Relaxed point defects in YIn2Sn (P4/mmm)

Each is one defect in a periodic cell, named by the atoms that it adds and removes. Nearby atoms may have rearranged, and its site needn't be the most stable one. Unless it was free, the lattice is the bulk crystal's, which may come from another functional.

One Y vacancy (In24Sn12Y11), relaxed in r2SCAN:
47
Lattice="-4.5542 -9.1084 -4.8323 9.1084 0 9.6647 -9.1084 4.5542 4.8323" pbc="T T T"
In -4.557 -6.903 -2.51
In -2.277 -4.554 -2.416
Sn -2.291 -6.841 -0.007
Y -9.097 -4.558 0.002
Y -4.559 -4.554 -0.006
Y -0.007 -4.574 0.002
Sn -6.831 -2.277 0
Sn -2.207 -2.209 0.012
In -0.006 -2.212 2.321
In -2.211 0.001 2.327
In -0.008 -6.833 2.429
In -6.828 -4.56 2.424
In -2.276 -4.56 2.406
In 2.277 -4.554 2.416
In -9.107 -2.283 2.407
In -4.539 -2.276 2.404
In -6.829 -0.004 2.436
In -4.554 2.277 2.416
Sn 2.347 -6.895 4.843
Sn -2.286 -6.821 4.844
Y -0.005 -4.553 4.825
Sn -6.825 -2.282 4.842
Sn -2.277 -2.277 4.832
Sn 2.271 -2.272 4.822
Y -4.549 -0.001 4.84
Y -0.006 -0.005 4.807
Y 4.554 0 4.832
Sn -6.901 2.341 4.822
Sn -2.269 2.267 4.821
Y -4.548 -4.549 4.858
In 2.275 -4.55 7.229
In 2.274 0.006 7.241
In -4.546 2.279 7.235
In 0 2.277 7.248
In -6.908 4.55 7.153
In -2.343 -4.556 7.338
In -4.548 -2.342 7.344
In -0.015 -2.278 7.26
In 4.553 -2.271 7.257
In -2.278 0.006 7.259
In 6.908 0.004 7.344
Sn -2.347 -2.345 9.653
Y -4.547 0.02 9.663
Y 0.004 0 9.671
Y 4.543 0.004 9.662
Sn -2.263 2.287 9.671
In 0.003 2.348 12.174

One In vacancy (In23Sn12Y12), relaxed in r2SCAN:
47
Lattice="-4.5542 -9.1084 -4.8323 9.1084 0 9.6647 -9.1084 4.5542 4.8323" pbc="T T T"
In -2.35 -9.025 -2.407
In -2.347 -4.645 -2.412
Sn -6.792 -6.831 -0.084
Sn -2.315 -6.834 -0.097
Y -9.108 -4.554 0
Y 0.002 -4.566 0.02
Y -4.553 -4.533 0.049
Sn -2.277 -2.277 0
In 2.281 -9.087 2.422
In 0 -6.831 2.416
In -6.833 -4.552 2.407
In -2.281 -4.575 2.41
In 2.275 -4.574 2.432
In -9.083 -2.279 2.405
In -4.512 -2.237 2.42
In -0.001 -2.241 2.42
In -6.831 0 2.416
In -2.208 0.09 2.412
In -4.58 2.279 2.427
Y -4.554 -4.554 4.832
Y -0.012 -4.548 4.828
Sn -6.819 -2.277 4.82
Sn -2.289 -2.279 4.828
Sn 2.277 -2.277 4.832
Y -4.552 0.009 4.84
Sn 2.315 -6.828 4.929
Y -0.009 -0.027 4.892
Sn -6.832 2.274 4.854
In 2.35 -4.637 7.239
In -4.55 -2.275 7.25
In 4.556 -2.314 7.244
In -2.277 0 7.248
In 2.279 0.02 7.233
In -4.574 2.314 7.225
In -0.004 2.275 7.247
In -2.276 -4.557 7.257
In 0.02 -2.314 7.272
Sn 2.278 -2.274 9.643
Y -4.545 0.027 9.605
Y 4.552 0.011 9.645
Sn -2.316 -2.277 9.749
Y -0.002 -0.009 9.657
Sn -2.265 2.279 9.669
Sn 2.265 2.277 9.677
Y -4.542 4.548 9.669
In -0.042 2.237 12.077
Y -0.001 4.533 14.448

One Sn vacancy (In24Sn11Y12), relaxed in r2SCAN:
47
Lattice="-4.5542 -9.1084 -4.8323 9.1084 0 9.6647 -9.1084 4.5542 4.8323" pbc="T T T"
In -4.487 -6.831 -2.488
Sn -2.275 -6.841 -0.002
Y -9.051 -4.608 -0.001
Y -4.558 -4.56 -0.009
Y -0.005 -4.566 0.006
Sn -2.289 -2.311 -0.043
Y -0.06 -0.053 0.008
In -11.377 -4.483 2.331
In -9.162 -2.28 2.319
In -4.567 -6.824 2.411
In -0.01 -6.837 2.428
In -2.277 -4.554 2.416
In -6.832 -4.527 2.426
In -4.545 -2.271 2.404
In 0.013 -2.284 2.421
In -6.833 -0.025 2.432
In -2.275 0.002 2.426
In -4.573 2.273 2.423
Y -4.549 -4.542 4.826
Y 0.003 -4.549 4.841
Y 4.497 -4.501 4.833
Sn -6.831 -2.277 4.832
Sn -2.279 -2.268 4.834
Sn 2.256 -2.249 4.829
Y -4.551 0.001 4.836
Y 0 0 4.832
Y 4.551 -0.001 4.829
Sn -2.256 2.249 4.836
Sn -2.265 -6.797 4.875
Sn 2.297 -6.829 4.868
Sn -6.836 2.292 4.85
In 2.277 -4.554 7.248
In -6.83 -4.529 7.232
In 4.573 -2.273 7.242
In -6.83 -0.027 7.239
In 2.275 -0.002 7.238
In -4.554 2.277 7.248
In -4.501 -2.274 7.345
In -0.067 -2.277 7.32
In -2.285 -0.071 7.333
In -2.288 -4.48 7.355
Sn 2.257 -2.28 9.629
Sn -2.272 2.262 9.647
Y 4.554 0 9.665
Y 0.06 0.053 9.657
In -2.266 -0.074 11.974
In 0 2.277 12.081
